Relaxed structures from a DFT study of a Si dangling bond (backed by two Ge and one O) near the interface of HfO2/SiO2 on Si0.75Ge0.25(001) strained to Si

They can include metastable forms and reference structures, such as a clean host or a free molecule. Learned potentials proposed many of the starting structures, and made any amorphous part.

A reaction's end (Ge22H5Hf33O130Si100, net moment 1 μB), relaxed in r2SCAN:
290
Lattice="10.8885 0 0 0 10.8885 0 1.0626 -0.3853 38.1647" pbc="T T T"
O 2.823 2.793 0.09
O 8.307 8.153 0.134
Si 4.046 3.872 0.229
Si 9.479 9.283 0.2
Si 2.05 7.068 0.292
Si 1.553 1.804 0.358
Si 7.172 7.026 0.397
Si 7.507 1.81 0.486
Si 9.117 3.606 0.48
Ge 2.817 0.078 1.507
Si 0.269 8.15 1.476
Si 8.52 0.06 1.641
Si 5.682 2.78 1.603
Ge 8.28 5.42 1.741
Si 3.085 5.514 1.654
Ge 5.559 8.201 1.656
Ge 10.919 2.815 1.787
Si 4.312 1.36 2.912
Si 9.823 6.803 2.944
Si 1.543 9.523 2.947
Ge 1.568 4.226 3.007
Ge 7.025 9.609 2.966
Si 6.916 4.093 3.139
Si 4.352 6.803 3.127
Si 9.769 1.305 3.177
Ge 2.944 2.724 4.343
Si 5.628 0.042 4.372
Si 8.347 2.717 4.435
Si 0.204 5.52 4.438
Si 2.921 8.201 4.368
Ge 8.428 8.164 4.351
Si 0.279 -0.04 4.452
Si 5.657 5.464 4.532
Si 1.598 1.37 5.798
Si 6.976 1.373 5.759
Si 4.261 4.094 5.788
Si 9.738 4.104 5.779
Si 7.054 6.835 5.821
Si 1.569 6.866 5.758
Si 9.761 9.532 5.773
Si 4.293 9.553 5.765
Ge 8.365 0.009 7.135
Si 2.973 0.045 7.165
Si 0.217 2.737 7.155
Ge 5.615 2.716 7.156
Ge 2.908 5.482 7.157
Si 8.416 5.478 7.176
Si 5.665 8.199 7.162
Ge 11.078 8.157 7.179
Si 9.743 1.376 8.525
Si 1.547 4.108 8.549
Ge 7.003 4.124 8.544
Si 4.322 6.821 8.541
Ge 1.579 9.574 8.549
Si 4.296 1.37 8.594
Si 9.73 6.805 8.603
Si 7.016 9.539 8.561
Si 5.697 0.027 9.937
Si 11.042 0.008 9.914
Si 2.951 2.796 9.905
Si 5.635 5.473 9.947
Si 8.364 8.187 9.947
Ge 8.364 2.703 9.952
Si 11.1 5.45 9.952
Ge 2.97 8.176 9.958
Si 1.555 1.401 11.14
Si 9.706 4.116 11.29
Si 1.567 6.807 11.33
Si 6.988 6.833 11.293
Si 4.379 9.562 11.294
Si 7.006 1.344 11.399
Si 4.312 4.116 11.361
Si 9.7 9.547 11.356
Ge 2.961 0.107 12.513
Ge 11.058 2.661 12.555
Si 2.979 5.534 12.71
Ge 8.336 5.476 12.699
Si 11.099 8.181 12.685
Si 8.339 -0.023 12.804
Si 5.663 2.732 12.766
Ge 5.684 8.19 12.757
Ge 1.565 4.073 13.896
Si 1.648 9.595 13.881
Si 4.289 1.331 14.083
Si 9.769 1.319 14.075
Si 9.746 6.849 14.085
Si 6.986 4.102 14.166
Si 4.238 6.909 14.195
Ge 7.036 9.523 14.358
Si 2.642 2.5 15.241
Si 10.919 5.212 15.243
Si 0.546 0.173 15.307
Si 8.711 2.968 15.33
Si 3.258 8.768 15.362
Si 5.054 10.417 15.409
Si 5.84 5.754 15.457
Si 8.254 7.831 15.635
O 1.571 1.371 15.751
O 9.817 4.1 15.81
O 7.064 6.747 15.895
H 0.797 5.822 16.35
O 3.067 3.299 16.589
O 8.17 2.194 16.667
O 11.185 10.24 16.712
H 5.292 -0.038 16.817
O 2.471 8.644 16.831
O 5.119 5.401 16.878
O 8.898 8.07 17.132
Si 1.271 9.357 17.687
Si 2.592 3.375 18.133
O 6.468 3.538 18.067
Si 7.856 2.709 18.169
O 1.066 3.968 18.241
O 10.031 5.902 18.17
Si 5.312 4.647 18.285
Si 9.785 7.492 18.371
O 11.217 8.244 18.389
O 9.223 3.46 18.662
O 2.682 1.897 18.757
O 3.823 4.218 18.803
Si 10.5 4.481 18.817
O 1.957 10.26 18.843
O 7.457 1.485 19.122
O 5.947 5.573 19.455
Si 2.06 0.75 19.692
O 9.002 7.732 19.801
O 11.446 1.268 20.055
O 6.66 10.064 20.148
Si 7.526 0.539 20.418
O 10.726 4.725 20.389
O 9.12 0.246 20.614
O 2.92 0.561 21.042
Si 6.384 5.182 20.968
Si 10.384 1.024 21.223
O 7.828 4.523 21.241
Si 9.193 7.984 21.395
Hf 5.994 8.792 21.478
O 5.28 4.149 21.597
O 6.38 6.653 21.675
O 7.064 1.21 21.806
O 3.246 5.748 21.828
O 10.364 8.946 21.754
Hf 9.713 4.455 21.995
O 4.143 8.221 22.047
O 10.026 2.409 22.067
O 9.318 6.572 22.247
O 7.853 8.564 22.222
O 2.848 3.131 22.329
O 1.544 7.687 22.317
Si 3.884 4.355 22.354
O 11.042 0.273 22.503
Si 3.008 7.175 22.535
O 5.386 10.27 22.74
Hf 3.143 1.024 22.952
O 11.287 4.805 23.311
Hf 0.689 9.225 23.292
Hf 7.577 6.628 23.498
O 2.58 9.945 23.456
Hf 6.573 0.842 23.696
O 4.897 1.949 23.747
O 1.586 1.804 23.899
O 3.835 4.59 24.013
O 6.465 4.999 23.983
Hf 10.43 1.53 24.124
O 8.854 4.854 24.115
O 8.403 1.972 24.169
O 3.342 7.197 24.21
O 5.875 7.606 24.204
Hf 1.841 3.818 24.337
Hf 4.433 9.185 24.291
O 11.457 7.818 24.826
Hf 10.424 6.022 24.898
O 10.63 10.591 24.899
O 8.725 7.442 24.953
Hf 5.034 5.913 25.147
O 6.217 10.138 25.053
O 3.713 0.325 25.222
Hf 7.497 3.596 25.176
O 10.994 3.063 25.422
O 1.374 5.47 25.631
O 6.575 1.661 25.708
Hf 4.536 2.188 25.885
O 2.711 3.001 26.063
O 5.582 4.001 26.093
Hf 2.151 7.306 26.174
O 3.711 8.761 26.194
O 6.693 6.261 26.487
O 3.754 6.011 26.671
O 8.597 9.757 26.687
O 9.783 5.983 26.772
Hf 6.814 -0.256 26.918
Hf 8.292 7.574 26.948
O 1.45 0.764 27.013
O 1.275 9.108 27.032
Hf 10.516 10.408 26.953
O 7.989 3.745 27.069
Hf 3.015 10.462 27.069
O 9.918 1.44 27.196
Hf 0.932 2.703 27.32
O 4.685 0.879 27.516
O 6.485 8.807 27.72
Hf 6.503 4.904 28.055
O 1.938 6.891 28.234
O 9.968 7.932 28.183
O 7.259 1.12 28.354
O 10.383 3.9 28.363
Hf 8.869 2.482 28.54
O 2.233 3.778 28.482
O 4.897 3.656 28.617
Hf 3.373 5.458 28.656
O 8.017 6.159 28.71
Hf 9.949 5.842 28.913
O 5.217 6.378 29.011
O 2.766 9.708 29.03
O 10.613 10.321 29.037
Hf 0.828 8.499 29.14
Hf 5.59 1.866 29.367
O 0.917 1.854 29.511
O 7.291 3.456 29.565
Hf 5.754 8.319 29.55
O 5.4 10.475 29.827
O 3.719 1.495 30.059
O 11.063 6.924 30.276
O 9.271 1.868 30.435
Hf 2.348 2.957 30.363
O 2.897 5.1 30.543
O 7.373 8.192 30.525
Hf 10.892 0.477 30.748
Hf 3.595 10.352 30.687
O 9.529 4.656 30.893
O 0.915 9.349 31.048
O 4.393 8.459 31.053
O 5.841 2.491 31.4
Hf 7.92 3.231 31.555
O 1.936 0.843 31.769
O 1.044 3.675 31.813
Si 10.565 4.493 32.112
Si 7.7 8.392 32.094
O 3.492 3.366 32.233
O 7.062 4.916 32.228
Hf 11.154 7.855 32.3
O 9.871 0.078 32.437
O 2.383 7.198 32.424
O 9.161 7.832 32.361
O 7.45 9.939 32.467
Hf 2.503 5.17 32.62
Si 4.822 2.585 32.676
O 7.796 1.692 32.787
O 11.223 5.8 32.783
O 6.487 7.578 32.909
O 3.199 9.823 32.868
O 4.25 1.102 33.047
Si 8.396 0.231 33.079
O 4.712 5.929 33.097
Hf 4.044 7.938 33.12
Si 2.736 0.461 33.16
O 9.737 3.577 33.208
Si 6.362 5.925 33.243
O 5.431 3.304 34.009
O 11.195 8.708 34.09
O 1.912 0.769 34.478
O 2.427 5.171 34.583
O 8.249 0.048 34.702
O 7.174 5.83 34.656
Si 9.96 3.424 34.871
O 3.413 7.583 34.982
O 11.489 2.878 35.202
O 8.768 2.495 35.408
O 9.622 4.903 35.415
O 9.254 7.459 35.394
O 3.473 2.531 35.487
Si 5.1 2.783 35.536
Si 10.754 8.124 35.521
Si 1.937 1.958 35.593
Si 8.477 6.053 35.612
Si 2.432 6.422 35.604
Si 7.791 1.224 35.712
O 6.176 1.546 35.674
O 11.815 6.959 35.886
H 3.819 9.946 36.629
O 5.439 3.779 36.784
O 10.813 9.204 36.765
O 1.822 1.3 37.067
O 2.853 5.858 37.072
O 7.863 5.986 37.114
O 8.125 0.761 37.213
H 10.709 3.647 37.336
H 6.046 9.485 37.354
Si 4.623 9.389 37.754
O 4.173 7.839 37.999

A reaction's end (Ge22H5Hf33O130Si100, net moment 1 μB), relaxed in r2SCAN:
290
Lattice="10.8885 0 0 0 10.8885 0 1.0626 -0.3853 38.1647" pbc="T T T"
O 2.846 2.741 0.081
O 8.268 8.158 0.129
H 5.588 10.802 0.057
Si 4.04 3.851 0.232
Si 9.456 9.269 0.211
Si 1.578 1.747 0.329
Si 1.912 6.982 0.316
Si 3.983 9.332 0.264
Si 7.191 6.975 0.401
Si 7.55 1.853 0.486
Si 9.169 3.615 0.5
H 5.705 0.136 0.771
Ge 2.786 0.042 1.541
Si 0.194 8.109 1.522
Si 8.504 0.061 1.64
Si 5.683 2.776 1.606
Ge 5.545 8.148 1.618
Si 3.041 5.473 1.655
Ge 0.064 2.752 1.779
Ge 8.288 5.401 1.754
Si 4.276 1.367 2.926
Ge 1.541 4.192 3.027
Si 9.776 6.786 2.999
Si 1.489 9.502 2.973
Ge 6.991 9.598 2.951
Si 6.9 4.09 3.143
Si 4.306 6.784 3.116
Si 9.754 1.288 3.184
Si 5.592 0.03 4.365
Ge 2.923 2.72 4.37
Si 8.33 2.708 4.433
Si 2.891 8.19 4.372
Ge 8.37 8.162 4.363
Si 0.183 5.498 4.452
Si 5.629 5.462 4.523
Si 0.239 10.832 4.477
Si 1.573 1.353 5.811
Si 6.956 1.357 5.751
Si 4.243 4.094 5.797
Si 9.715 4.086 5.792
Si 1.55 6.847 5.766
Si 7.015 6.825 5.833
Si 4.267 9.54 5.768
Si 9.718 9.516 5.785
Ge 8.335 0 7.145
Si 2.951 0.031 7.173
Ge 5.597 2.705 7.152
Si 11.082 2.722 7.166
Ge 2.889 5.474 7.17
Si 8.389 5.467 7.178
Ge 11.049 8.141 7.177
Si 5.634 8.19 7.173
Si 9.719 1.364 8.533
Ge 6.982 4.111 8.547
Ge 1.552 9.559 8.549
Si 4.277 1.361 8.594
Si 1.526 4.096 8.555
Si 4.298 6.813 8.554
Si 9.705 6.792 8.607
Si 6.989 9.529 8.569
Si 5.673 0.021 9.942
Si 11.02 -0.005 9.917
Si 2.932 2.785 9.908
Ge 8.343 2.694 9.957
Si 11.078 5.439 9.957
Si 5.615 5.461 9.951
Ge 2.944 8.167 9.964
Si 8.343 8.177 9.95
Si 1.536 1.388 11.14
Si 9.686 4.106 11.294
Si 1.544 6.798 11.335
Si 6.969 6.821 11.296
Si 4.356 9.554 11.297
Si 6.986 1.336 11.404
Si 4.293 4.106 11.365
Si 9.679 9.536 11.36
Ge 2.941 0.099 12.517
Ge 11.041 2.651 12.555
Si 2.96 5.525 12.712
Ge 8.317 5.467 12.703
Si 11.08 8.173 12.69
Si 8.321 -0.031 12.807
Si 5.645 2.724 12.77
Ge 5.666 8.182 12.757
Ge 1.548 4.063 13.895
Si 1.629 9.587 13.886
Si 4.272 1.322 14.085
Si 9.754 1.31 14.076
Si 9.728 6.84 14.087
Si 6.968 4.093 14.172
Si 4.221 6.901 14.195
Ge 7.019 9.515 14.359
Si 2.628 2.494 15.241
Si 10.904 5.203 15.242
Si 0.531 0.168 15.312
Si 8.697 2.959 15.332
Si 3.243 8.76 15.363
Si 5.038 10.408 15.41
Si 5.824 5.75 15.458
Si 8.239 7.824 15.636
O 1.555 1.368 15.755
O 9.802 4.093 15.81
O 7.049 6.741 15.898
H 0.786 5.814 16.346
O 3.061 3.295 16.585
O 8.165 2.183 16.671
O 11.174 10.237 16.719
H 5.275 -0.047 16.818
O 2.459 8.638 16.834
O 5.1 5.403 16.879
O 8.888 8.064 17.131
Si 1.262 9.353 17.691
Si 2.589 3.369 18.13
O 6.471 3.55 18.053
Si 7.852 2.71 18.169
O 1.064 3.963 18.238
O 10.024 5.897 18.167
Si 5.307 4.647 18.283
Si 9.776 7.486 18.369
O 11.208 8.239 18.39
O 2.682 1.889 18.748
O 9.223 3.454 18.662
O 3.822 4.209 18.803
Si 10.499 4.478 18.814
O 1.95 10.254 18.846
O 7.438 1.497 19.129
O 5.942 5.575 19.452
Si 2.061 0.747 19.689
O 8.995 7.728 19.799
O 0.561 1.273 20.054
O 6.662 10.066 20.145
Si 7.526 0.542 20.416
O 10.728 4.726 20.385
O 9.123 0.253 20.599
O 2.923 0.561 21.039
Si 6.387 5.185 20.964
Si 10.384 1.027 21.218
O 7.831 4.527 21.233
Si 9.195 7.985 21.391
Hf 5.998 8.794 21.477
O 5.285 4.151 21.594
O 6.385 6.656 21.67
O 10.368 8.947 21.744
O 7.072 1.207 21.809
O 3.251 5.75 21.822
Hf 9.715 4.457 21.991
O 4.146 8.223 22.038
O 10.026 2.411 22.063
O 9.324 6.575 22.244
O 7.857 8.567 22.221
O 2.854 3.132 22.324
Si 3.889 4.358 22.349
O 1.548 7.688 22.311
O 11.037 0.273 22.498
Si 3.013 7.177 22.528
O 5.388 10.273 22.738
Hf 3.15 1.025 22.948
O 11.292 4.806 23.304
Hf 0.693 9.227 23.284
Hf 7.582 6.631 23.495
O 2.584 9.947 23.451
Hf 6.579 0.842 23.698
O 4.904 1.952 23.745
O 1.591 1.804 23.891
O 3.84 4.593 24.007
O 6.47 5.001 23.976
Hf 10.435 1.531 24.12
O 8.86 4.857 24.111
O 8.408 1.974 24.167
O 3.346 7.2 24.204
O 5.879 7.61 24.197
Hf 1.846 3.819 24.33
Hf 4.437 9.187 24.288
O 11.462 7.822 24.82
Hf 10.431 6.026 24.89
O 8.731 7.447 24.946
O 10.637 10.592 24.894
Hf 5.039 5.916 25.14
O 6.221 10.138 25.053
O 3.718 0.327 25.217
Hf 7.502 3.599 25.169
O 11.002 3.064 25.416
O 1.381 5.473 25.623
O 6.582 1.663 25.707
Hf 4.543 2.19 25.881
O 2.718 3.002 26.056
O 5.588 4.004 26.087
Hf 2.156 7.309 26.166
O 3.717 8.763 26.189
O 6.701 6.264 26.478
O 3.76 6.016 26.663
O 8.603 9.763 26.681
O 9.791 5.988 26.764
Hf 6.818 -0.254 26.919
Hf 8.299 7.58 26.941
Hf 10.523 10.409 26.948
O 1.458 0.765 27.006
O 1.284 9.111 27.027
O 7.998 3.75 27.061
Hf 3.022 10.464 27.064
O 9.927 1.442 27.19
Hf 0.943 2.706 27.314
O 4.695 0.879 27.512
O 6.497 8.806 27.719
Hf 6.512 4.909 28.047
O 1.944 6.893 28.227
O 9.977 7.941 28.174
O 7.27 1.123 28.351
O 10.395 3.906 28.352
Hf 8.88 2.489 28.53
O 2.246 3.785 28.474
O 4.908 3.657 28.61
Hf 3.382 5.466 28.647
O 8.026 6.166 28.701
Hf 9.96 5.849 28.904
O 5.227 6.38 29.003
O 2.778 9.707 29.026
O 10.625 10.326 29.032
Hf 0.838 8.504 29.135
Hf 5.602 1.871 29.363
O 0.937 1.859 29.499
O 7.302 3.462 29.557
Hf 5.768 8.319 29.552
O 5.413 10.471 29.82
O 3.735 1.494 30.055
O 11.07 6.933 30.27
O 9.29 1.88 30.424
Hf 2.368 2.961 30.351
O 2.918 5.106 30.535
O 7.386 8.193 30.529
Hf 10.907 0.486 30.737
Hf 3.61 10.348 30.682
O 9.539 4.671 30.87
O 0.929 9.355 31.043
O 4.408 8.459 31.057
O 5.852 2.502 31.395
Hf 7.933 3.24 31.545
O 1.952 0.846 31.758
O 1.058 3.688 31.788
Si 10.581 4.508 32.084
Si 7.713 8.394 32.098
O 3.502 3.37 32.231
O 7.076 4.923 32.224
Hf 11.167 7.868 32.3
O 9.885 0.082 32.423
O 2.395 7.208 32.425
O 9.175 7.834 32.363
O 7.465 9.942 32.473
Hf 2.516 5.177 32.607
Si 4.834 2.591 32.672
O 7.809 1.696 32.766
O 11.238 5.811 32.764
O 6.501 7.582 32.915
O 3.212 9.826 32.868
O 4.265 1.105 33.039
Si 8.413 0.24 33.069
Si 2.75 0.467 33.148
O 4.725 5.932 33.096
Hf 4.052 7.94 33.134
O 9.759 3.591 33.18
Si 6.375 5.929 33.242
O 5.444 3.302 34.009
O 11.195 8.72 34.093
O 1.92 0.775 34.462
O 2.424 5.166 34.568
O 8.277 0.077 34.694
O 7.187 5.827 34.654
Si 9.984 3.451 34.842
O 3.416 7.564 34.99
O 11.5 2.883 35.194
O 8.761 2.554 35.352
O 9.662 4.932 35.386
O 9.248 7.474 35.399
O 3.486 2.526 35.482
Si 5.113 2.785 35.538
Si 10.752 8.132 35.523
Si 1.948 1.96 35.579
Si 8.494 6.055 35.606
Si 2.422 6.407 35.602
Si 7.827 1.267 35.69
O 6.206 1.561 35.687
O 11.81 6.961 35.874
O 5.431 3.783 36.791
O 10.814 9.194 36.782
O 1.835 1.279 37.044
O 2.791 5.796 37.071
O 7.888 5.949 37.109
O 8.242 0.841 37.178
H 10.729 3.67 37.346
O 3.896 7.866 38.018

A reaction's end (Ge22H5Hf33O130Si100, net moment 1 μB), relaxed in r2SCAN:
290
Lattice="10.8885 0 0 0 10.8885 0 1.0626 -0.3853 38.1647" pbc="T T T"
O 2.821 2.791 0.089
O 8.305 8.152 0.132
Si 4.044 3.87 0.228
Si 9.478 9.282 0.199
Si 2.048 7.066 0.291
Si 1.552 1.802 0.356
Si 7.17 7.024 0.395
Si 7.505 1.808 0.484
Si 9.115 3.605 0.478
Ge 2.816 0.076 1.505
Si 0.268 8.148 1.474
Si 8.518 0.059 1.639
Si 5.681 2.778 1.601
Ge 8.278 5.419 1.739
Si 3.083 5.512 1.653
Ge 5.557 8.2 1.654
Ge 10.918 2.814 1.785
Si 4.311 1.358 2.91
Si 9.822 6.801 2.942
Si 1.542 9.521 2.945
Ge 1.567 4.224 3.006
Ge 7.023 9.608 2.964
Si 6.915 4.092 3.137
Si 4.35 6.802 3.126
Si 9.768 1.304 3.176
Ge 2.943 2.723 4.341
Ge 8.426 8.162 4.35
Si 5.626 0.041 4.37
Si 8.346 2.715 4.433
Si 0.203 5.518 4.436
Si 2.919 8.199 4.366
Si 0.277 -0.041 4.45
Si 5.656 5.462 4.53
Si 1.597 1.368 5.796
Si 6.975 1.371 5.757
Si 4.26 4.093 5.786
Si 9.736 4.102 5.777
Si 7.052 6.833 5.819
Si 1.567 6.864 5.756
Si 9.76 9.53 5.771
Si 4.291 9.551 5.763
Ge 8.364 0.007 7.133
Si 2.972 0.044 7.164
Si 0.215 2.735 7.153
Ge 5.613 2.715 7.154
Ge 2.907 5.48 7.155
Si 8.415 5.476 7.174
Si 5.664 8.197 7.16
Ge 11.077 8.155 7.177
Si 9.742 1.374 8.524
Si 1.546 4.106 8.547
Ge 7.002 4.122 8.542
Si 4.321 6.819 8.539
Ge 1.578 9.572 8.547
Si 4.295 1.368 8.593
Si 9.728 6.803 8.601
Si 7.015 9.537 8.559
Si 5.695 0.026 9.935
Si 11.04 0.006 9.912
Si 2.95 2.794 9.903
Si 5.634 5.471 9.945
Si 8.363 8.186 9.945
Ge 8.362 2.701 9.95
Si 11.099 5.448 9.95
Ge 2.969 8.174 9.956
Si 1.554 1.399 11.138
Si 9.705 4.114 11.288
Si 1.565 6.806 11.328
Si 6.987 6.83 11.291
Si 4.377 9.56 11.292
Si 7.004 1.343 11.398
Si 4.311 4.114 11.359
Si 9.698 9.546 11.354
Ge 2.96 0.105 12.511
Ge 11.057 2.66 12.553
Si 2.978 5.532 12.708
Ge 8.335 5.474 12.697
Si 11.098 8.179 12.683
Si 8.338 -0.025 12.803
Si 5.662 2.73 12.764
Ge 5.684 8.188 12.755
Ge 1.564 4.071 13.894
Si 1.646 9.594 13.879
Si 4.288 1.329 14.081
Si 9.768 1.318 14.072
Si 9.744 6.848 14.083
Si 6.984 4.1 14.165
Si 4.237 6.908 14.193
Ge 7.035 9.522 14.356
Si 2.64 2.499 15.239
Si 10.918 5.21 15.241
Si 0.545 0.172 15.305
Si 8.71 2.966 15.329
Si 3.256 8.766 15.36
Si 5.053 10.415 15.407
Si 5.839 5.753 15.455
Si 8.253 7.83 15.633
O 1.569 1.37 15.749
O 9.815 4.099 15.808
O 7.063 6.746 15.894
H 0.795 5.82 16.348
O 3.066 3.297 16.587
O 8.171 2.191 16.666
O 11.184 10.239 16.711
H 5.291 -0.041 16.815
O 2.469 8.643 16.83
O 5.116 5.402 16.876
O 8.897 8.069 17.131
Si 1.27 9.357 17.685
Si 2.591 3.374 18.131
O 6.469 3.54 18.059
Si 7.856 2.708 18.167
O 1.066 3.967 18.24
O 10.03 5.901 18.17
Si 5.312 4.646 18.282
Si 9.784 7.491 18.37
O 11.216 8.244 18.388
O 9.223 3.459 18.66
O 2.681 1.897 18.756
O 3.824 4.216 18.801
Si 10.5 4.48 18.816
O 1.956 10.259 18.841
O 7.452 1.488 19.124
O 5.947 5.571 19.453
Si 2.06 0.749 19.69
O 9.001 7.731 19.8
O 11.445 1.267 20.054
O 6.659 10.064 20.146
Si 7.525 0.539 20.417
O 10.725 4.723 20.388
O 9.119 0.246 20.611
O 2.919 0.559 21.041
Si 6.383 5.18 20.967
Si 10.383 1.023 21.222
O 7.826 4.522 21.24
Si 9.192 7.983 21.394
Hf 5.993 8.791 21.476
O 5.279 4.148 21.596
O 6.379 6.652 21.674
O 7.064 1.208 21.806
O 3.245 5.746 21.827
O 10.361 8.945 21.755
Hf 9.712 4.454 21.994
O 4.142 8.22 22.046
O 10.024 2.407 22.066
O 9.317 6.571 22.246
O 7.851 8.563 22.221
O 2.847 3.13 22.328
O 1.543 7.686 22.316
Si 3.883 4.354 22.354
O 11.041 0.271 22.502
Si 3.007 7.173 22.534
O 5.386 10.267 22.739
Hf 3.141 1.022 22.951
O 11.286 4.803 23.31
Hf 0.688 9.223 23.291
Hf 7.575 6.626 23.497
O 2.58 9.943 23.454
Hf 6.572 0.841 23.695
O 4.895 1.947 23.746
O 1.585 1.803 23.898
O 3.834 4.588 24.012
O 6.463 4.997 23.982
Hf 10.429 1.528 24.123
O 8.853 4.853 24.114
O 8.402 1.97 24.168
O 3.34 7.195 24.21
O 5.873 7.604 24.205
Hf 1.84 3.817 24.337
Hf 4.433 9.183 24.29
O 11.456 7.817 24.825
Hf 10.423 6.021 24.897
O 10.629 10.59 24.898
O 8.723 7.441 24.951
Hf 5.033 5.911 25.147
O 6.215 10.137 25.053
O 3.71 0.325 25.222
Hf 7.496 3.595 25.175
O 10.992 3.062 25.421
O 1.373 5.468 25.63
O 6.574 1.66 25.708
Hf 4.535 2.186 25.884
O 2.71 2.999 26.062
O 5.58 3.999 26.093
Hf 2.15 7.304 26.173
O 3.709 8.76 26.193
O 6.692 6.26 26.486
O 3.752 6.01 26.671
O 8.596 9.756 26.685
O 9.782 5.981 26.771
Hf 6.813 -0.257 26.918
Hf 8.291 7.573 26.947
O 1.448 0.762 27.012
O 1.274 9.107 27.031
Hf 10.515 10.406 26.953
O 7.988 3.744 27.068
Hf 3.013 10.461 27.067
O 9.916 1.439 27.195
Hf 0.931 2.702 27.319
O 4.684 0.877 27.515
O 6.484 8.806 27.719
Hf 6.501 4.902 28.054
O 1.937 6.889 28.233
O 9.967 7.931 28.182
O 7.258 1.118 28.354
O 10.382 3.899 28.362
Hf 8.868 2.481 28.539
O 2.232 3.777 28.481
O 4.896 3.655 28.617
Hf 3.372 5.457 28.655
O 8.016 6.158 28.709
Hf 9.948 5.84 28.912
O 5.215 6.376 29.01
O 2.765 9.707 29.029
O 10.612 10.32 29.036
Hf 0.827 8.498 29.139
Hf 5.588 1.865 29.366
O 0.916 1.852 29.51
Hf 5.753 8.318 29.549
O 7.29 3.454 29.564
O 5.399 10.473 29.826
O 3.717 1.493 30.058
O 11.061 6.923 30.275
O 9.269 1.867 30.434
Hf 2.347 2.956 30.362
O 2.895 5.099 30.542
O 7.371 8.19 30.524
Hf 10.891 0.476 30.747
Hf 3.594 10.35 30.685
O 9.528 4.655 30.891
O 0.914 9.347 31.047
O 4.392 8.457 31.052
O 5.84 2.489 31.399
Hf 7.918 3.229 31.554
O 1.935 0.841 31.768
O 1.042 3.674 31.812
Si 10.564 4.491 32.111
Si 7.699 8.39 32.093
O 3.491 3.365 32.232
O 7.06 4.915 32.226
Hf 11.153 7.854 32.299
O 9.869 0.076 32.436
O 2.381 7.197 32.423
O 9.16 7.831 32.361
O 7.449 9.938 32.465
Hf 2.502 5.168 32.619
Si 4.82 2.584 32.675
O 7.794 1.69 32.786
O 11.222 5.799 32.782
O 6.486 7.577 32.908
O 3.198 9.821 32.867
O 4.249 1.101 33.046
Si 8.395 0.23 33.078
O 4.711 5.928 33.096
Hf 4.043 7.937 33.119
Si 2.735 0.46 33.158
O 9.735 3.576 33.206
Si 6.361 5.924 33.241
O 5.43 3.302 34.007
O 11.194 8.707 34.089
O 1.91 0.767 34.477
O 2.426 5.17 34.581
O 8.246 0.047 34.701
O 7.173 5.828 34.654
Si 9.958 3.422 34.869
O 3.412 7.582 34.981
O 11.487 2.877 35.201
O 8.766 2.494 35.407
O 9.62 4.901 35.413
O 9.253 7.457 35.392
O 3.471 2.53 35.485
Si 5.098 2.781 35.534
Si 10.752 8.123 35.52
Si 1.935 1.957 35.591
Si 8.476 6.051 35.611
Si 2.43 6.42 35.603
Si 7.789 1.222 35.71
O 6.175 1.544 35.672
O 11.814 6.958 35.885
H 3.813 9.943 36.628
O 5.437 3.778 36.783
O 10.812 9.202 36.764
O 1.82 1.299 37.065
O 2.852 5.856 37.071
O 7.861 5.985 37.112
O 8.123 0.759 37.211
H 10.707 3.646 37.334
H 6.042 9.484 37.35
Si 4.62 9.387 37.752
O 4.171 7.836 37.998
